Relaxed structures: C2/m As2Te3(001) on F-43m InP(111)A

4 cells of As2Te3(001) on 8 of InP(111)A, with [010] along [10-1]; the film is strained by +3.5% and −1.6% in the plane and −1.9% along its normal. The learned potential PET-MAD placed the film on the substrate, for up to three pairs of terminations. DFT then relaxed up to 6 Å on each side of the interface, with the rest of the substrate held and the rest of the film rigid, and the same atoms of each slab alone.

The interface (48 As, 56 In, 56 P and 72 Te atoms), relaxed in r2SCAN+rVV10:
232
Lattice="8.3241 0 0 0 14.4177 0 0 0 67.2" pbc="T T F"
In 2.091 1.188 7.458
In 6.253 8.396 7.458
P 2.079 6.006 8.537
P 6.241 13.215 8.537
P 0.121 2.329 8.745
P 4.283 9.538 8.745
P 4.054 2.339 8.753
P 6.247 6.134 8.757
P 8.216 9.548 8.753
P 2.085 13.343 8.757
In 6.25 3.601 9.269
In 2.087 10.81 9.269
In 2.083 3.769 9.68
In 0.148 7.128 9.684
In 4.015 7.119 9.68
In 6.245 10.978 9.68
In 4.31 14.336 9.684
In 8.178 14.328 9.68
P 6.243 3.603 11.964
P 2.081 10.812 11.964
P 2.084 3.61 12.21
P 0.003 7.207 12.21
P 4.159 7.205 12.208
P 6.246 10.818 12.21
P 4.166 14.416 12.21
P 8.321 14.414 12.208
In 2.081 1.202 12.977
In 6.243 1.202 12.977
In 0 4.806 12.977
In 4.162 4.806 12.977
In 2.081 8.41 12.977
In 6.243 8.41 12.977
In 0 12.015 12.977
In 4.162 12.015 12.977
P 2.081 1.202 15.526
P 6.243 1.202 15.526
P 0 4.806 15.526
P 4.162 4.806 15.526
P 2.081 8.41 15.526
P 6.243 8.41 15.526
P 0 12.015 15.526
P 4.162 12.015 15.526
In 0 2.403 16.376
In 4.162 2.403 16.376
In 2.081 6.007 16.376
In 6.243 6.007 16.376
In 0 9.612 16.376
In 4.162 9.612 16.376
In 2.081 13.216 16.376
In 6.243 13.216 16.376
P 0 2.403 18.924
P 4.162 2.403 18.924
P 2.081 6.007 18.924
P 6.243 6.007 18.924
P 0 9.612 18.924
P 4.162 9.612 18.924
P 2.081 13.216 18.924
P 6.243 13.216 18.924
In 0 0 19.774
In 4.162 0 19.774
In 2.081 3.604 19.774
In 6.243 3.604 19.774
In 0 7.209 19.774
In 4.162 7.209 19.774
In 2.081 10.813 19.774
In 6.243 10.813 19.774
P 0 0 22.323
P 4.162 0 22.323
P 2.081 3.604 22.323
P 6.243 3.604 22.323
P 0 7.209 22.323
P 4.162 7.209 22.323
P 2.081 10.813 22.323
P 6.243 10.813 22.323
In 2.081 1.202 23.172
In 6.243 1.202 23.172
In 0 4.806 23.172
In 4.162 4.806 23.172
In 2.081 8.41 23.172
In 6.243 8.41 23.172
In 0 12.015 23.172
In 4.162 12.015 23.172
P 2.064 1.217 25.726
P 6.207 1.203 25.729
P 4.241 4.796 25.699
P 2.091 8.426 25.727
P 6.273 8.411 25.729
P 8.238 12.004 25.699
P 0.082 4.774 25.753
P 4.075 11.982 25.753
In 2.19 6.017 26.518
In 6.323 5.997 26.548
In 1.966 13.226 26.515
In 6.156 13.207 26.549
In 4.138 2.42 26.599
In 8.291 2.36 26.623
In 0.016 9.629 26.599
In 4.188 9.568 26.623
P 6.286 6.036 29.073
P 2.356 6.114 29.081
P 6.186 13.246 29.074
P 1.791 13.323 29.078
P 0.005 2.275 29.212
P 4.158 2.482 29.164
P 4.144 9.486 29.212
P 8.314 9.691 29.164
In 4.032 0.025 29.726
In 0.114 7.233 29.724
In 2.086 3.687 30.046
In 2.061 10.897 30.043
In 6.292 3.659 30.086
In 6.181 10.868 30.085
As 8.269 0.015 30.202
As 4.201 7.226 30.204
As 0.63 6.777 32.257
As 3.509 13.988 32.258
Te 5.051 4.016 32.571
Te 0.962 4.057 32.645
Te 7.417 11.224 32.573
Te 3.177 11.269 32.645
Te 1.285 0.725 32.885
Te 2.855 7.935 32.877
Te 5.601 0.434 33.476
Te 6.865 7.645 33.48
As 6.815 5.012 34.404
As 5.649 12.22 34.401
As 2.931 5 34.766
As 1.209 12.211 34.767
Te 3.079 2.46 35.66
Te 1.061 9.669 35.66
Te 7.277 2.367 35.762
Te 5.186 9.577 35.761
Te 5.118 5.843 36.294
Te 7.345 13.051 36.293
Te 0.993 5.878 36.367
Te 3.148 13.087 36.367
As 1.027 3.301 37.404
As 5.189 3.301 37.404
As 3.108 10.509 37.404
As 7.27 10.509 37.404
Te 1.03 0.719 38.866
Te 5.192 0.719 38.866
Te 3.111 7.927 38.866
Te 7.273 7.927 38.866
Te 3.111 4.212 39.291
Te 7.273 4.212 39.291
Te 1.03 11.421 39.291
Te 5.192 11.421 39.291
As 3.109 1.79 40.327
As 7.271 1.79 40.327
As 1.028 8.999 40.327
As 5.19 8.999 40.327
As 1.027 5.566 41.514
As 5.189 5.566 41.514
As 3.108 12.775 41.514
As 7.27 12.775 41.514
Te 1.03 3.145 42.551
Te 5.192 3.145 42.551
Te 3.111 10.354 42.551
Te 7.273 10.354 42.551
Te 3.11 6.639 42.974
Te 7.272 6.639 42.974
Te 1.029 13.848 42.974
Te 5.191 13.848 42.974
As 3.108 4.058 44.435
As 7.27 4.058 44.435
As 1.027 11.267 44.435
As 5.189 11.267 44.435
Te 3.11 1.534 45.529
Te 7.272 1.534 45.529
Te 1.029 8.743 45.529
Te 5.191 8.743 45.529
Te 1.03 5.028 46.111
Te 5.192 5.028 46.111
Te 3.111 12.236 46.111
Te 7.273 12.236 46.111
As 1.027 2.504 47.204
As 5.189 2.504 47.204
As 3.108 9.713 47.204
As 7.27 9.713 47.204
Te 3.111 7.131 48.666
Te 7.273 7.131 48.666
Te 1.03 14.34 48.666
Te 5.192 14.34 48.666
Te 3.111 3.416 49.091
Te 7.273 3.416 49.091
Te 1.03 10.624 49.091
Te 5.192 10.624 49.091
As 3.109 0.993 50.126
As 7.271 0.993 50.126
As 1.028 8.202 50.126
As 5.19 8.202 50.126
As 1.027 4.77 51.313
As 5.189 4.77 51.313
As 3.108 11.979 51.313
As 7.27 11.979 51.313
Te 1.03 2.348 52.351
Te 5.192 2.348 52.351
Te 3.111 9.557 52.351
Te 7.273 9.557 52.351
Te 3.11 5.842 52.773
Te 7.272 5.842 52.773
Te 1.029 13.051 52.773
Te 5.191 13.051 52.773
As 3.108 3.261 54.235
As 7.27 3.261 54.235
As 1.027 10.47 54.235
As 5.189 10.47 54.235
Te 3.11 0.71 55.307
Te 7.272 0.71 55.307
Te 1.029 7.919 55.307
Te 5.191 7.919 55.307
Te 1.03 4.192 55.937
Te 5.192 4.192 55.937
Te 3.111 11.401 55.937
Te 7.273 11.401 55.937
As 1.022 1.67 57.027
As 5.184 1.67 57.027
As 3.103 8.879 57.027
As 7.265 8.879 57.027
Te 3.121 6.17 58.359
Te 7.283 6.17 58.359
Te 1.04 13.379 58.359
Te 5.202 13.379 58.359
Te 3.115 2.446 58.965
Te 7.277 2.446 58.965
Te 1.034 9.655 58.965
Te 5.196 9.655 58.965
As 1.038 7.191 59.772
As 5.2 7.191 59.772
As 3.119 14.4 59.772
As 7.281 14.4 59.772

The strained slab of C2/m As2Te3(001) alone (48 As and 72 Te atoms), relaxed in r2SCAN+rVV10:
120
Lattice="8.3241 0 0 0 14.4177 0 0 0 40.96" pbc="T T F"
As 1.026 6.576 6.542
As 5.188 6.577 6.542
As 3.106 13.786 6.542
As 7.268 13.786 6.541
Te 1.026 4.114 7.325
Te 5.188 4.115 7.325
Te 3.107 11.324 7.325
Te 7.268 11.324 7.325
Te 1.023 0.367 8.016
Te 5.185 0.367 8.017
Te 3.105 7.576 8.016
Te 7.268 7.575 8.017
As 3.104 4.861 9.26
As 7.266 4.86 9.261
As 1.022 12.07 9.26
As 5.184 12.07 9.261
Te 3.103 2.366 10.373
Te 7.265 2.365 10.374
Te 1.022 9.575 10.373
Te 5.184 9.575 10.373
Te 1.025 5.841 10.944
Te 5.187 5.84 10.944
Te 3.105 13.05 10.944
Te 7.268 13.05 10.944
As 1.02 3.31 12.064
As 5.182 3.31 12.064
As 3.101 10.519 12.064
As 7.263 10.519 12.064
Te 1.023 0.728 13.526
Te 5.185 0.728 13.526
Te 3.104 7.937 13.526
Te 7.266 7.937 13.526
Te 3.104 4.221 13.95
Te 7.266 4.221 13.95
Te 1.023 11.43 13.95
Te 5.185 11.43 13.95
As 3.103 1.799 14.986
As 7.265 1.799 14.986
As 1.022 9.008 14.986
As 5.184 9.008 14.986
As 1.02 5.576 16.173
As 5.182 5.576 16.173
As 3.101 12.785 16.173
As 7.263 12.785 16.173
Te 1.024 3.154 17.211
Te 5.186 3.154 17.211
Te 3.105 10.363 17.211
Te 7.267 10.363 17.211
Te 3.103 6.648 17.633
Te 7.265 6.648 17.633
Te 1.022 13.857 17.633
Te 5.184 13.857 17.633
As 3.102 4.067 19.095
As 7.264 4.067 19.095
As 1.021 11.276 19.095
As 5.183 11.276 19.095
Te 3.103 1.543 20.189
Te 7.266 1.543 20.189
Te 1.022 8.752 20.189
Te 5.184 8.752 20.189
Te 1.023 5.037 20.771
Te 5.185 5.037 20.771
Te 3.104 12.246 20.771
Te 7.266 12.246 20.771
As 1.02 2.513 21.863
As 5.182 2.513 21.863
As 3.101 9.722 21.863
As 7.263 9.722 21.863
Te 3.104 7.14 23.326
Te 7.266 7.14 23.326
Te 1.023 14.349 23.326
Te 5.185 14.349 23.326
Te 3.104 3.425 23.75
Te 7.266 3.425 23.75
Te 1.023 10.634 23.75
Te 5.185 10.634 23.75
As 3.103 1.003 24.786
As 7.265 1.003 24.786
As 1.022 8.211 24.786
As 5.184 8.211 24.786
As 1.02 4.779 25.973
As 5.182 4.779 25.973
As 3.101 11.988 25.973
As 7.263 11.988 25.973
Te 1.024 2.358 27.01
Te 5.186 2.358 27.01
Te 3.105 9.566 27.01
Te 7.267 9.566 27.01
Te 3.103 5.851 27.433
Te 7.265 5.851 27.433
Te 1.022 13.06 27.433
Te 5.184 13.06 27.433
As 3.102 3.271 28.895
As 7.264 3.271 28.895
As 1.021 10.479 28.895
As 5.183 10.479 28.895
Te 3.104 0.719 29.966
Te 7.266 0.719 29.966
Te 1.023 7.928 29.966
Te 5.185 7.928 29.966
Te 1.024 4.202 30.596
Te 5.186 4.202 30.596
Te 3.105 11.41 30.596
Te 7.267 11.41 30.596
As 1.015 1.679 31.687
As 5.177 1.679 31.687
As 3.096 8.888 31.687
As 7.258 8.888 31.687
Te 3.114 6.179 33.019
Te 7.276 6.179 33.019
Te 1.033 13.388 33.019
Te 5.195 13.388 33.019
Te 3.109 2.456 33.625
Te 7.271 2.456 33.625
Te 1.028 9.665 33.625
Te 5.19 9.665 33.625
As 1.031 7.2 34.431
As 5.193 7.2 34.431
As 3.112 14.409 34.431
As 7.274 14.409 34.431

The interface (48 As, 56 In, 56 P and 72 Te atoms), relaxed in r2SCAN+rVV10:
232
Lattice="8.3241 0 0 0 14.4177 0 0 0 67.2" pbc="T T F"
P 4.209 2.432 7.619
P 8.28 2.431 7.616
P 6.242 5.951 7.616
P 0.047 9.64 7.619
P 4.118 9.639 7.616
P 2.08 13.16 7.616
In 0.385 0.223 8.717
In 3.786 0.215 8.71
In 2.081 3.165 8.716
In 6.245 3.604 8.692
In 4.547 7.432 8.717
In 7.949 7.424 8.71
In 6.243 10.374 8.716
In 2.083 10.813 8.692
P 2.083 3.626 11.226
P 0.02 7.197 11.226
P 4.144 7.197 11.227
P 6.245 10.835 11.226
P 4.182 14.406 11.226
P 8.306 14.406 11.227
P 6.245 3.603 11.254
P 2.083 10.812 11.254
In 2.082 1.201 12.092
In 6.243 1.217 12.077
In 4.178 4.798 12.077
In 8.311 4.798 12.076
In 2.081 8.426 12.077
In 6.244 8.41 12.092
In 0.016 12.007 12.077
In 4.149 12.007 12.076
P 2.081 1.202 14.633
P 6.243 1.202 14.633
P 0 4.806 14.633
P 4.162 4.806 14.633
P 2.081 8.41 14.633
P 6.243 8.41 14.633
P 0 12.015 14.633
P 4.162 12.015 14.633
In 0 2.403 15.482
In 4.162 2.403 15.482
In 2.081 6.007 15.482
In 6.243 6.007 15.482
In 0 9.612 15.482
In 4.162 9.612 15.482
In 2.081 13.216 15.482
In 6.243 13.216 15.482
P 0 2.403 18.031
P 4.162 2.403 18.031
P 2.081 6.007 18.031
P 6.243 6.007 18.031
P 0 9.612 18.031
P 4.162 9.612 18.031
P 2.081 13.216 18.031
P 6.243 13.216 18.031
In 0 0 18.881
In 4.162 0 18.881
In 2.081 3.604 18.881
In 6.243 3.604 18.881
In 0 7.209 18.881
In 4.162 7.209 18.881
In 2.081 10.813 18.881
In 6.243 10.813 18.881
P 0 0 21.429
P 4.162 0 21.429
P 2.081 3.604 21.429
P 6.243 3.604 21.429
P 0 7.209 21.429
P 4.162 7.209 21.429
P 2.081 10.813 21.429
P 6.243 10.813 21.429
In 2.081 1.202 22.279
In 6.243 1.202 22.279
In 0 4.806 22.279
In 4.162 4.806 22.279
In 2.081 8.41 22.279
In 6.243 8.41 22.279
In 0 12.015 22.279
In 4.162 12.015 22.279
P 2.081 1.202 24.828
P 6.243 1.202 24.828
P 0 4.806 24.828
P 4.162 4.806 24.828
P 2.081 8.41 24.828
P 6.243 8.41 24.828
P 0 12.015 24.828
P 4.162 12.015 24.828
In 0 2.402 25.613
In 4.164 2.405 25.594
In 4.159 9.612 25.625
In 2.084 6.011 25.686
In 6.239 6.013 25.72
In 0 9.591 25.69
In 2.072 13.213 25.746
In 6.25 13.224 25.744
P 0.04 2.422 28.119
P 4.146 2.359 28.102
P 4.081 9.656 28.145
P 2.157 6.023 28.236
P 8.175 9.441 28.228
P 6.198 6.01 28.318
P 1.997 13.188 28.361
P 6.288 13.273 28.355
In 6.244 3.538 28.879
In 2.122 3.605 28.991
In 1.909 10.691 28.971
In 4.125 -0.001 29.065
In 6.107 10.831 29.086
In 4.169 7.322 29.169
In 0.006 0.15 29.302
In 0.035 6.996 29.264
As 7.143 10.103 31.369
As 5.882 2.772 31.514
P 0.885 1.009 31.638
As 1.972 3.128 31.573
P 3.637 7.85 31.642
As 2.285 9.754 31.566
Te 3.974 0.994 31.759
Te 0.484 5.526 31.826
Te 5.097 5.072 32.433
Te 3.215 12.045 32.367
Te 7.265 12.397 32.547
Te 5.599 8.645 32.893
Te 7.44 1.531 33.246
Te 0.848 8.781 33.529
As 3.301 4.284 34.415
As 7.388 4.429 34.428
As 0.871 11.402 34.439
As 5.082 11.433 34.45
Te 3.183 6.746 35.431
Te 5.121 13.942 35.477
Te 7.303 6.853 35.602
Te 1.022 14.069 35.568
Te 5.269 3.356 36.031
Te 0.915 3.381 36.167
Te 3.136 10.544 36.225
Te 7.325 10.556 36.21
As 1.037 5.896 37.24
As 5.199 5.896 37.24
As 3.118 13.105 37.24
As 7.28 13.105 37.24
Te 3.121 1.269 38.702
Te 7.283 1.269 38.702
Te 1.04 8.478 38.702
Te 5.202 8.478 38.702
Te 3.121 4.984 39.127
Te 7.283 4.984 39.127
Te 1.04 12.193 39.127
Te 5.202 12.193 39.127
As 1.039 0.198 40.163
As 5.201 0.198 40.163
As 3.12 7.407 40.163
As 7.282 7.407 40.163
As 1.037 3.63 41.349
As 5.199 3.63 41.349
As 3.118 10.839 41.349
As 7.28 10.839 41.349
Te 1.041 6.052 42.387
Te 5.203 6.052 42.387
Te 3.122 13.261 42.387
Te 7.284 13.261 42.387
Te 3.12 2.558 42.809
Te 7.282 2.558 42.809
Te 1.039 9.767 42.809
Te 5.201 9.767 42.809
As 3.119 5.139 44.271
As 7.281 5.139 44.271
As 1.038 12.348 44.271
As 5.2 12.348 44.271
Te 1.039 0.454 45.365
Te 5.202 0.454 45.365
Te 3.12 7.663 45.365
Te 7.282 7.663 45.365
Te 1.04 4.169 45.947
Te 5.202 4.169 45.947
Te 3.121 11.378 45.947
Te 7.283 11.378 45.947
As 1.037 6.693 47.04
As 5.199 6.693 47.04
As 3.118 13.902 47.04
As 7.28 13.902 47.04
Te 3.121 2.066 48.502
Te 7.283 2.066 48.502
Te 1.04 9.275 48.502
Te 5.202 9.275 48.502
Te 3.121 5.781 48.926
Te 7.283 5.781 48.926
Te 1.04 12.99 48.926
Te 5.202 12.99 48.926
As 1.039 0.994 49.962
As 5.201 0.994 49.962
As 3.12 8.203 49.962
As 7.282 8.203 49.962
As 1.037 4.427 51.149
As 5.199 4.427 51.149
As 3.118 11.636 51.149
As 7.28 11.636 51.149
Te 1.041 6.848 52.187
Te 5.203 6.848 52.187
Te 3.122 14.057 52.187
Te 7.284 14.057 52.187
Te 3.12 3.355 52.609
Te 7.282 3.355 52.609
Te 1.039 10.564 52.609
Te 5.201 10.564 52.609
As 3.119 5.935 54.071
As 7.281 5.935 54.071
As 1.038 13.144 54.071
As 5.2 13.144 54.071
Te 1.04 1.278 55.142
Te 5.202 1.278 55.142
Te 3.121 8.487 55.142
Te 7.283 8.487 55.142
Te 1.041 5.004 55.773
Te 5.203 5.004 55.773
Te 3.122 12.213 55.773
Te 7.284 12.213 55.773
As 3.113 0.318 56.863
As 7.275 0.318 56.863
As 1.032 7.527 56.863
As 5.194 7.527 56.863
Te 3.131 3.027 58.195
Te 7.293 3.027 58.195
Te 1.05 10.236 58.195
Te 5.212 10.236 58.195
Te 3.126 6.75 58.801
Te 7.288 6.75 58.801
Te 1.045 13.959 58.801
Te 5.207 13.959 58.801
As 1.048 2.006 59.608
As 5.21 2.006 59.608
As 3.129 9.215 59.608
As 7.292 9.215 59.608
